Relaxed structures from a DFT study of the fcc Rh(111) / δ-Ni2Si(010) junction

They can include metastable forms and reference structures, such as a clean host or a free molecule. Learned potentials proposed many of the starting structures, and made any amorphous part.

The stack (56 Ni, 55 Rh and 28 Si atoms), relaxed in r2SCAN under constraints:
139
Lattice="7.0596 0 0 0.254 9.7699 0 0 0 35" pbc="T T F"
Rh 3.084 0.561 6.5
Rh 0.54 1.449 6.5
Rh 5.055 2.337 6.5
Rh 2.511 3.226 6.5
Rh 7.027 4.114 6.5
Rh 4.483 5.002 6.5
Rh 1.939 5.89 6.5
Rh 6.454 6.778 6.5
Rh 3.91 7.667 6.5
Rh 1.366 8.555 6.5
Rh 5.882 9.443 6.5
Rh 1.564 0.271 8.693
Rh 6.079 1.159 8.693
Rh 3.535 2.048 8.693
Rh 0.991 2.936 8.693
Rh 5.507 3.824 8.693
Rh 2.963 4.712 8.693
Rh 0.419 5.6 8.693
Rh 4.934 6.488 8.693
Rh 2.39 7.377 8.693
Rh 6.906 8.265 8.693
Rh 4.362 9.153 8.693
Rh 4.564 0.859 10.857
Rh 2.015 1.747 10.853
Rh 6.527 2.651 10.857
Rh 3.98 3.535 10.857
Rh 1.432 4.432 10.859
Rh 5.949 5.325 10.861
Rh 3.409 6.203 10.86
Rh 0.863 7.092 10.868
Rh 5.386 7.972 10.875
Rh 2.844 8.852 10.851
Rh 0.299 9.746 10.866
Rh 3.06 0.556 13.034
Rh 0.494 1.48 13.045
Rh 5.007 2.351 13.038
Rh 2.458 3.241 13.018
Rh 6.959 4.151 13.045
Rh 4.426 5.029 13.043
Rh 1.892 5.915 13.064
Rh 6.408 6.807 13.097
Rh 3.875 7.673 13.091
Rh 1.336 8.578 13.062
Rh 5.84 9.442 13.073
Rh 1.541 0.348 15.204
Rh 6.074 1.209 15.232
Rh 3.479 2.038 15.179
Rh 0.928 3.016 15.221
Rh 2.899 4.71 15.245
Rh 2.326 7.407 15.227
Rh 5.439 3.843 15.254
Rh 0.398 5.618 15.255
Rh 4.886 6.507 15.411
Rh 6.935 8.322 15.394
Rh 4.359 9.159 15.371
Si 3.375 0.648 17.212
Si 6.091 2.611 17.171
Ni 3.739 3.13 17.323
Si 3.748 5.447 17.301
Si 5.856 7.551 17.329
Ni 5.724 0.076 17.423
Ni 1.34 1.985 17.415
Ni 1.482 4.457 17.402
Ni 6.038 5.085 17.424
Ni 1.031 6.912 17.43
Ni 3.535 7.718 17.428
Ni 1.465 9.302 17.481
Si 0.116 0.859 19.087
Ni 4.91 1.691 19.089
Ni 6.97 3.35 19.144
Si 2.301 3.241 19.156
Si 0.298 5.656 19.197
Ni 2.612 5.912 19.215
Si 2.254 8.164 19.247
Ni 6.994 8.323 19.241
Ni 2.449 0.909 19.297
Ni 4.541 4.145 19.319
Ni 5.097 6.546 19.27
Ni 4.559 8.987 19.27
Ni 6 0.306 21.003
Ni 0.884 2.037 21.042
Si 5.694 2.821 21.014
Ni 1.561 4.474 21.009
Si 3.696 0.408 21.095
Ni 3.392 2.673 21.061
Ni 6.145 5.092 21.067
Si 3.827 5.318 21.083
Ni 0.965 6.922 21.065
Ni 3.48 7.566 21.084
Si 5.774 7.795 21.081
Ni 1.623 9.36 21.126
Si 0.163 0.839 22.902
Ni 2.463 1.015 22.925
Ni 4.977 1.618 22.902
Si 2.147 3.279 22.899
Ni 6.901 3.423 22.903
Ni 4.432 4.06 22.918
Si 0.307 5.688 22.912
Ni 2.594 5.872 22.916
Ni 5.115 6.502 22.908
Si 2.257 8.13 22.928
Ni 7.021 8.345 22.919
Ni 4.543 8.944 22.925
Ni 5.996 0.235 24.765
Si 3.691 0.409 24.765
Ni 0.862 2.059 24.765
Ni 3.366 2.677 24.765
Si 5.661 2.851 24.765
Ni 1.536 4.499 24.765
Ni 6.123 5.12 24.765
Si 3.818 5.294 24.765
Ni 0.989 6.944 24.765
Ni 3.493 7.562 24.765
Si 5.788 7.736 24.765
Ni 1.663 9.384 24.765
Si 0.173 0.828 26.615
Ni 2.468 1.002 26.615
Ni 4.972 1.62 26.615
Si 2.143 3.27 26.615
Ni 6.898 3.444 26.615
Ni 4.425 4.065 26.615
Si 0.3 5.713 26.615
Ni 2.595 5.887 26.615
Ni 5.099 6.505 26.615
Si 2.27 8.155 26.615
Ni 7.025 8.329 26.615
Ni 4.552 8.95 26.615
Ni 5.996 0.235 28.466
Si 3.691 0.409 28.466
Ni 0.862 2.059 28.466
Ni 3.366 2.677 28.466
Si 5.661 2.851 28.466
Ni 1.536 4.499 28.466
Ni 6.123 5.12 28.466
Si 3.818 5.294 28.466
Ni 0.989 6.944 28.466
Ni 3.493 7.562 28.466
Si 5.788 7.736 28.466
Ni 1.663 9.384 28.466

The stack (56 Ni, 55 Rh and 28 Si atoms), relaxed in r2SCAN under constraints:
139
Lattice="7.0596 0 0 0.254 9.7699 0 0 0 35" pbc="T T F"
Rh 3.084 0.561 6.5
Rh 0.54 1.449 6.5
Rh 5.055 2.337 6.5
Rh 2.511 3.226 6.5
Rh 7.027 4.114 6.5
Rh 4.483 5.002 6.5
Rh 1.939 5.89 6.5
Rh 6.454 6.778 6.5
Rh 3.91 7.667 6.5
Rh 1.366 8.555 6.5
Rh 5.882 9.443 6.5
Rh 1.564 0.271 8.693
Rh 6.079 1.159 8.693
Rh 3.535 2.048 8.693
Rh 0.991 2.936 8.693
Rh 5.507 3.824 8.693
Rh 2.963 4.712 8.693
Rh 0.419 5.6 8.693
Rh 4.934 6.488 8.693
Rh 2.39 7.377 8.693
Rh 6.906 8.265 8.693
Rh 4.362 9.153 8.693
Rh 2.015 1.754 10.849
Rh 6.533 2.647 10.849
Rh 3.991 3.529 10.846
Rh 1.443 4.428 10.845
Rh 4.559 0.864 10.859
Rh 5.956 5.312 10.852
Rh 3.414 6.2 10.854
Rh 0.863 7.094 10.855
Rh 5.382 7.978 10.873
Rh 2.837 8.862 10.851
Rh 0.294 9.749 10.866
Rh 0.508 1.444 13.045
Rh 5.043 2.321 13.045
Rh 2.478 3.234 13.013
Rh 6.985 4.128 13.032
Rh 4.434 5.003 13.038
Rh 1.865 5.945 13.027
Rh 3.043 0.568 13.057
Rh 6.397 6.821 13.078
Rh 3.854 7.675 13.062
Rh 1.304 8.58 13.093
Rh 5.839 9.437 13.109
Rh 4.004 3.459 15.223
Rh 1.45 4.446 15.175
Rh 5.913 5.265 15.233
Rh 3.385 6.126 15.207
Rh 2.855 8.842 15.236
Rh 4.53 0.859 15.266
Rh 2.027 1.764 15.252
Rh 6.552 2.636 15.265
Rh 0.821 7.09 15.392
Rh 5.302 7.923 15.416
Rh 0.293 9.741 15.431
Si 5.891 3.868 17.171
Si 1.538 5.822 17.216
Si 1.176 1.038 17.306
Ni 1.187 3.352 17.318
Si 6.385 8.692 17.339
Ni 5.941 1.39 17.426
Ni 3.447 2.028 17.399
Ni 3.579 4.498 17.41
Ni 6.244 6.397 17.422
Ni 1.648 8.54 17.431
Ni 4.146 9.341 17.434
Ni 3.702 6.949 17.48
Ni 5.012 3.131 19.145
Ni 7.069 4.789 19.088
Si 4.8 5.619 19.089
Ni 2.312 0.571 19.217
Si 4.625 0.824 19.202
Si 2.622 3.237 19.156
Ni 5.238 7.923 19.243
Ni 0.382 2.336 19.315
Ni 2.469 5.569 19.298
Ni 0.615 7.262 19.265
Si 2.92 8.088 19.251
Ni 7.139 9.704 19.275
Ni 3.36 2.006 21.012
Si 6.286 3.659 21.015
Ni 4.036 4.443 21.042
Ni 5.979 6.173 21.004
Si 1.094 1.164 21.083
Ni 5.836 1.39 21.07
Ni 1.528 3.806 21.061
Si 1.223 6.072 21.095
Ni 3.549 6.889 21.128
Si 6.459 8.452 21.083
Ni 1.693 8.683 21.085
Ni 4.21 9.327 21.067
Ni 2.325 0.608 22.917
Si 4.613 0.793 22.914
Ni 0.487 2.42 22.919
Ni 5.078 3.057 22.904
Si 2.773 3.201 22.9
Ni 7.002 4.862 22.903
Ni 2.456 5.465 22.925
Si 4.756 5.64 22.903
Ni 0.631 7.305 22.926
Ni 5.212 7.904 22.92
Si 2.916 8.12 22.929
Ni 7.119 9.748 22.91
Si 1.101 1.185 24.766
Ni 5.856 1.359 24.766
Ni 3.383 1.98 24.766
Si 6.318 3.629 24.766
Ni 1.553 3.802 24.766
Ni 4.057 4.42 24.766
Si 1.228 6.07 24.766
Ni 5.983 6.244 24.766
Ni 3.51 6.865 24.766
Si 6.445 8.514 24.766
Ni 1.68 8.687 24.766
Ni 4.184 9.305 24.766
Ni 2.324 0.593 26.616
Si 4.619 0.766 26.616
Ni 0.494 2.415 26.616
Ni 5.081 3.036 26.616
Si 2.776 3.21 26.616
Ni 7.007 4.86 26.616
Ni 2.451 5.478 26.616
Si 4.746 5.651 26.616
Ni 0.621 7.3 26.616
Ni 5.208 7.921 26.616
Si 2.903 8.095 26.616
Ni 7.134 9.745 26.616
Si 1.101 1.185 28.466
Ni 5.856 1.359 28.466
Ni 3.383 1.98 28.466
Si 6.318 3.629 28.466
Ni 1.553 3.802 28.466
Ni 4.057 4.42 28.466
Si 1.228 6.07 28.466
Ni 5.983 6.244 28.466
Ni 3.51 6.865 28.466
Si 6.445 8.514 28.466
Ni 1.68 8.687 28.466
Ni 4.184 9.305 28.466

The stack (56 Ni, 55 Rh and 28 Si atoms), relaxed in r2SCAN under constraints:
139
Lattice="7.0596 0 0 0.254 9.7699 0 0 0 35" pbc="T T F"
Rh 3.084 0.561 6.5
Rh 0.54 1.449 6.5
Rh 5.055 2.337 6.5
Rh 2.511 3.226 6.5
Rh 7.027 4.114 6.5
Rh 4.483 5.002 6.5
Rh 1.939 5.89 6.5
Rh 6.454 6.778 6.5
Rh 3.91 7.667 6.5
Rh 1.366 8.555 6.5
Rh 5.882 9.443 6.5
Rh 1.564 0.271 8.693
Rh 6.079 1.159 8.693
Rh 3.535 2.048 8.693
Rh 0.991 2.936 8.693
Rh 5.507 3.824 8.693
Rh 2.963 4.712 8.693
Rh 0.419 5.6 8.693
Rh 4.934 6.488 8.693
Rh 2.39 7.377 8.693
Rh 6.906 8.265 8.693
Rh 4.362 9.153 8.693
Rh 2.844 8.857 10.849
Rh 0.298 9.743 10.846
Rh 4.559 0.875 10.854
Rh 2.016 1.755 10.855
Rh 6.527 2.653 10.869
Rh 3.976 3.543 10.868
Rh 1.435 4.431 10.865
Rh 5.948 5.31 10.879
Rh 3.411 6.199 10.864
Rh 0.864 7.082 10.856
Rh 5.384 7.967 10.867
Rh 3.044 0.576 13.044
Rh 0.505 1.452 13.022
Rh 2.451 3.252 13.047
Rh 1.336 8.56 13.028
Rh 5.834 9.459 13.023
Rh 4.997 2.373 13.056
Rh 6.964 4.14 13.079
Rh 4.418 5.029 13.09
Rh 1.895 5.91 13.076
Rh 6.405 6.797 13.077
Rh 3.869 7.674 13.076
Rh 1.553 0.247 15.235
Rh 6.069 1.24 15.185
Rh 3.479 2.066 15.222
Rh 0.936 2.916 15.199
Rh 0.378 5.629 15.237
Rh 2.321 7.411 15.241
Rh 6.878 8.345 15.252
Rh 4.365 9.191 15.263
Rh 5.438 3.875 15.378
Rh 2.834 4.719 15.38
Rh 4.88 6.552 15.417
Si 3.38 0.655 17.148
Si 6.1 2.616 17.237
Ni 5.76 0.172 17.34
Si 3.901 5.493 17.324
Si 6.014 7.614 17.303
Ni 1.107 1.301 17.423
Ni 3.758 3.206 17.409
Ni 6.215 5.342 17.424
Ni 1.668 6.144 17.435
Ni 3.715 7.969 17.433
Ni 1.215 8.595 17.413
Ni 1.214 3.756 17.471
Ni 4.575 1.593 19.087
Si 2.319 2.427 19.086
Ni 2.786 9.7 19.144
Si 0.142 0.036 19.163
Ni 2.753 4.727 19.239
Si 0.433 4.883 19.247
Ni 7.137 7.135 19.219
Si 2.393 7.394 19.201
Ni 7.048 2.371 19.304
Ni 5.188 4.06 19.262
Ni 4.65 6.503 19.272
Ni 5.211 8.906 19.321
Si 3.8 0.461 21.015
Ni 1.55 1.241 21.039
Ni 3.491 2.975 21.005
Ni 1.127 8.573 21.014
Ni 6.101 0.607 21.063
Si 5.793 2.873 21.094
Ni 1.064 3.69 21.13
Si 3.97 5.254 21.081
Ni 6.265 5.48 21.083
Ni 1.722 6.126 21.066
Si 5.921 7.73 21.084
Ni 3.604 7.96 21.07
Si 0.284 0.001 22.9
Ni 4.513 1.661 22.903
Ni 7.026 2.265 22.924
Si 2.266 2.439 22.902
Ni 5.201 4.104 22.925
Ni 2.723 4.704 22.919
Si 0.426 4.919 22.929
Ni 4.63 6.547 22.91
Ni 7.15 7.176 22.918
Si 2.379 7.361 22.913
Ni 5.312 8.989 22.919
Ni 2.843 9.628 22.902
Si 3.827 0.428 24.765
Ni 6.122 0.602 24.765
Ni 1.566 1.22 24.765
Si 5.797 2.87 24.765
Ni 3.492 3.044 24.765
Ni 1.019 3.665 24.765
Si 3.954 5.313 24.765
Ni 6.249 5.486 24.765
Ni 1.693 6.105 24.765
Si 5.924 7.755 24.765
Ni 3.619 7.929 24.765
Ni 1.146 8.55 24.765
Si 0.285 0.009 26.615
Ni 4.516 1.659 26.615
Ni 7.02 2.277 26.615
Si 2.255 2.451 26.615
Ni 5.19 4.099 26.615
Ni 2.717 4.72 26.615
Si 0.412 4.894 26.615
Ni 4.643 6.544 26.615
Ni 7.147 7.162 26.615
Si 2.382 7.336 26.615
Ni 5.317 8.984 26.615
Ni 2.844 9.605 26.615
Si 3.827 0.428 28.466
Ni 6.122 0.602 28.466
Ni 1.566 1.22 28.466
Si 5.797 2.87 28.466
Ni 3.492 3.044 28.466
Ni 1.019 3.665 28.466
Si 3.954 5.313 28.466
Ni 6.249 5.486 28.466
Ni 1.693 6.105 28.466
Si 5.924 7.755 28.466
Ni 3.619 7.929 28.466
Ni 1.146 8.55 28.466

The stack (56 Ni, 54 Rh and 28 Si atoms), relaxed in r2SCAN under constraints:
138
Lattice="7.0596 0 0 0.254 9.7699 0 0 0 35" pbc="T T F"
Rh 3.084 0.561 6.5
Rh 0.54 1.449 6.5
Rh 5.055 2.337 6.5
Rh 2.511 3.226 6.5
Rh 7.027 4.114 6.5
Rh 4.483 5.002 6.5
Rh 1.939 5.89 6.5
Rh 6.454 6.778 6.5
Rh 3.91 7.667 6.5
Rh 1.366 8.555 6.5
Rh 5.882 9.443 6.5
Rh 1.564 0.271 8.693
Rh 6.079 1.159 8.693
Rh 3.535 2.048 8.693
Rh 0.991 2.936 8.693
Rh 5.507 3.824 8.693
Rh 2.963 4.712 8.693
Rh 0.419 5.6 8.693
Rh 4.934 6.488 8.693
Rh 2.39 7.377 8.693
Rh 6.906 8.265 8.693
Rh 4.362 9.153 8.693
Rh 4.56 0.867 10.838
Rh 5.381 7.969 10.847
Rh 0.304 9.756 10.84
Rh 2.021 1.768 10.861
Rh 6.53 2.645 10.862
Rh 3.981 3.537 10.883
Rh 1.438 4.425 10.872
Rh 5.951 5.311 10.868
Rh 3.408 6.193 10.868
Rh 0.868 7.089 10.855
Rh 2.844 8.862 10.862
Rh 3.052 0.6 13.033
Rh 4.993 2.332 13.045
Rh 5.854 9.461 13.001
Rh 0.513 1.478 13.055
Rh 2.466 3.235 13.121
Rh 6.965 4.135 13.055
Rh 4.421 5.004 13.095
Rh 1.873 5.921 13.068
Rh 6.417 6.789 13.058
Rh 3.863 7.679 13.051
Rh 1.332 8.574 13.051
Rh 1.608 0.369 15.234
Rh 6.035 1.14 15.183
Rh 4.902 6.537 15.208
Rh 6.851 8.329 15.196
Rh 4.352 9.24 15.186
Rh 0.883 2.951 15.251
Rh 5.317 3.712 15.264
Rh 2.872 4.781 15.298
Rh 0.268 5.589 15.355
Rh 2.338 7.462 15.361
Ni 3.607 1.427 17.001
Si 1.23 1.568 17.193
Si 3.733 3.747 17.185
Si 3.486 8.643 17.225
Si 1.407 6.437 17.262
Ni 1.181 8.899 17.346
Ni 5.789 9.581 17.329
Ni 6.024 2.323 17.352
Ni 1.339 4.166 17.373
Ni 5.891 4.76 17.428
Ni 3.73 6.334 17.372
Ni 6.253 7.135 17.383
Si 4.815 1.082 19.026
Ni 2.258 2.617 19.032
Ni 2.602 0.193 19.07
Ni 0.137 0.901 19.095
Si 7.024 3.447 19.087
Ni 4.686 8.164 19.126
Si 6.991 8.385 19.143
Ni 4.692 3.372 19.212
Ni 2.779 5.072 19.219
Ni 0.339 5.745 19.202
Si 5.071 5.914 19.172
Ni 2.22 7.531 19.188
Si 1.423 1.486 20.933
Ni 5.779 9.595 20.92
Ni 3.717 1.604 20.952
Ni 6.224 2.259 20.974
Si 3.427 3.876 21.018
Ni 1.122 4.008 20.964
Ni 5.725 4.715 21.049
Si 1.57 6.295 21.016
Ni 3.857 6.534 21.005
Ni 6.366 7.151 21.009
Si 3.496 8.803 20.963
Ni 1.198 9 20.971
Ni 2.663 0.25 22.83
Ni 0.198 0.886 22.821
Si 4.946 1.022 22.816
Ni 2.133 2.685 22.83
Ni 4.639 3.287 22.85
Si 6.936 3.466 22.829
Ni 2.811 5.134 22.838
Ni 0.324 5.734 22.849
Si 5.087 5.957 22.846
Ni 2.226 7.586 22.825
Ni 4.743 8.219 22.819
Si 7.037 8.399 22.832
Si 1.435 1.459 24.684
Ni 3.73 1.633 24.684
Ni 6.233 2.251 24.684
Si 3.405 3.901 24.684
Ni 1.1 4.075 24.684
Ni 5.686 4.696 24.684
Si 1.562 6.344 24.684
Ni 3.857 6.518 24.684
Ni 6.36 7.136 24.684
Si 3.532 8.786 24.684
Ni 1.227 8.96 24.684
Ni 5.813 9.581 24.684
Ni 2.671 0.245 26.534
Ni 0.198 0.866 26.534
Si 4.952 1.04 26.534
Ni 2.124 2.69 26.534
Ni 4.627 3.308 26.534
Si 6.922 3.482 26.534
Ni 2.798 5.13 26.534
Ni 0.325 5.751 26.534
Si 5.079 5.925 26.534
Ni 2.25 7.575 26.534
Ni 4.754 8.193 26.534
Si 7.049 8.367 26.534
Si 1.435 1.459 28.385
Ni 3.73 1.633 28.385
Ni 6.233 2.251 28.385
Si 3.405 3.901 28.385
Ni 1.1 4.075 28.385
Ni 5.686 4.696 28.385
Si 1.562 6.344 28.385
Ni 3.857 6.518 28.385
Ni 6.36 7.136 28.385
Si 3.532 8.786 28.385
Ni 1.227 8.96 28.385
Ni 5.813 9.581 28.385

One of the parted halves (55 Rh atoms), relaxed in r2SCAN with the first 22 atoms held:
55
Lattice="7.0596 0 0 0.254 9.7699 0 0 0 35" pbc="T T F"
Rh 3.084 0.561 6.5
Rh 0.54 1.449 6.5
Rh 5.055 2.337 6.5
Rh 2.511 3.226 6.5
Rh 7.027 4.114 6.5
Rh 4.483 5.002 6.5
Rh 1.939 5.89 6.5
Rh 6.454 6.778 6.5
Rh 3.91 7.667 6.5
Rh 1.366 8.555 6.5
Rh 5.882 9.443 6.5
Rh 1.564 0.271 8.693
Rh 6.079 1.159 8.693
Rh 3.535 2.048 8.693
Rh 0.991 2.936 8.693
Rh 5.507 3.824 8.693
Rh 2.963 4.712 8.693
Rh 0.419 5.6 8.693
Rh 4.934 6.488 8.693
Rh 2.39 7.377 8.693
Rh 6.906 8.265 8.693
Rh 4.362 9.153 8.693
Rh 4.557 0.87 10.874
Rh 2.014 1.757 10.875
Rh 6.529 2.646 10.874
Rh 3.985 3.534 10.874
Rh 1.442 4.422 10.875
Rh 5.958 5.31 10.875
Rh 3.413 6.198 10.874
Rh 0.868 7.088 10.875
Rh 5.384 7.974 10.875
Rh 2.84 8.863 10.876
Rh 0.296 9.751 10.875
Rh 3.037 0.58 13.062
Rh 0.492 1.467 13.062
Rh 5.007 2.356 13.062
Rh 2.464 3.244 13.064
Rh 6.98 4.132 13.061
Rh 4.436 5.02 13.062
Rh 1.892 5.909 13.061
Rh 6.408 6.796 13.064
Rh 3.863 7.684 13.063
Rh 1.319 8.573 13.063
Rh 5.835 9.461 13.062
Rh 1.514 0.289 15.212
Rh 6.03 1.178 15.212
Rh 3.486 2.066 15.212
Rh 0.943 2.954 15.212
Rh 5.458 3.842 15.211
Rh 2.914 4.73 15.213
Rh 0.369 5.618 15.212
Rh 4.885 6.509 15.213
Rh 2.342 7.395 15.212
Rh 6.858 8.283 15.213
Rh 4.312 9.173 15.213

One of the parted halves (56 Ni and 28 Si atoms), relaxed in r2SCAN with the first 36 atoms held:
84
Lattice="7.0596 0 0 0.254 9.7699 0 0 0 35" pbc="T T F"
Ni 5.996 0.235 24.765
Si 3.691 0.409 24.765
Ni 0.862 2.059 24.765
Ni 3.366 2.677 24.765
Si 5.661 2.851 24.765
Ni 1.536 4.499 24.765
Ni 6.123 5.12 24.765
Si 3.818 5.294 24.765
Ni 0.989 6.944 24.765
Ni 3.493 7.562 24.765
Si 5.788 7.736 24.765
Ni 1.663 9.384 24.765
Si 0.173 0.828 26.615
Ni 2.468 1.002 26.615
Ni 4.972 1.62 26.615
Si 2.143 3.27 26.615
Ni 6.898 3.444 26.615
Ni 4.425 4.065 26.615
Si 0.3 5.713 26.615
Ni 2.595 5.887 26.615
Ni 5.099 6.505 26.615
Si 2.27 8.155 26.615
Ni 7.025 8.329 26.615
Ni 4.552 8.95 26.615
Ni 5.996 0.235 28.466
Si 3.691 0.409 28.466
Ni 0.862 2.059 28.466
Ni 3.366 2.677 28.466
Si 5.661 2.851 28.466
Ni 1.536 4.499 28.466
Ni 6.123 5.12 28.466
Si 3.818 5.294 28.466
Ni 0.989 6.944 28.466
Ni 3.493 7.562 28.466
Si 5.788 7.736 28.466
Ni 1.663 9.384 28.466
Si 3.323 0.226 17.273
Si 5.938 2.785 17.332
Si 3.448 5.111 17.273
Si 6.065 7.669 17.332
Ni 5.683 0.286 17.399
Ni 3.63 2.555 17.403
Ni 1.284 4.426 17.442
Ni 5.808 5.171 17.399
Ni 3.758 7.44 17.403
Ni 1.412 9.311 17.442
Ni 1.022 1.989 17.459
Ni 1.149 6.874 17.459
Si 2.219 3.268 19.12
Si 2.346 8.153 19.12
Si 0.108 0.837 19.154
Ni 4.465 4.098 19.221
Si 0.234 5.722 19.153
Ni 4.592 8.983 19.221
Ni 2.466 0.983 19.257
Ni 4.946 1.655 19.301
Ni 6.911 3.451 19.273
Ni 2.593 5.868 19.258
Ni 5.073 6.54 19.301
Ni 7.038 8.336 19.273
Ni 1.529 4.475 21.045
Ni 1.656 9.36 21.044
Ni 6.007 0.243 21.07
Si 3.699 0.406 21.068
Ni 0.87 2.036 21.061
Ni 3.356 2.694 21.053
Si 5.658 2.867 21.084
Ni 6.134 5.129 21.07
Si 3.826 5.291 21.068
Ni 0.997 6.921 21.061
Ni 3.483 7.579 21.053
Si 5.785 7.752 21.084
Si 0.178 0.826 22.914
Ni 2.468 0.993 22.907
Ni 4.973 1.615 22.917
Si 2.144 3.265 22.908
Ni 6.906 3.443 22.915
Ni 4.421 4.058 22.917
Si 0.305 5.711 22.914
Ni 2.595 5.878 22.907
Ni 5.1 6.5 22.917
Si 2.271 8.15 22.908
Ni 7.033 8.328 22.915
Ni 4.548 8.943 22.917
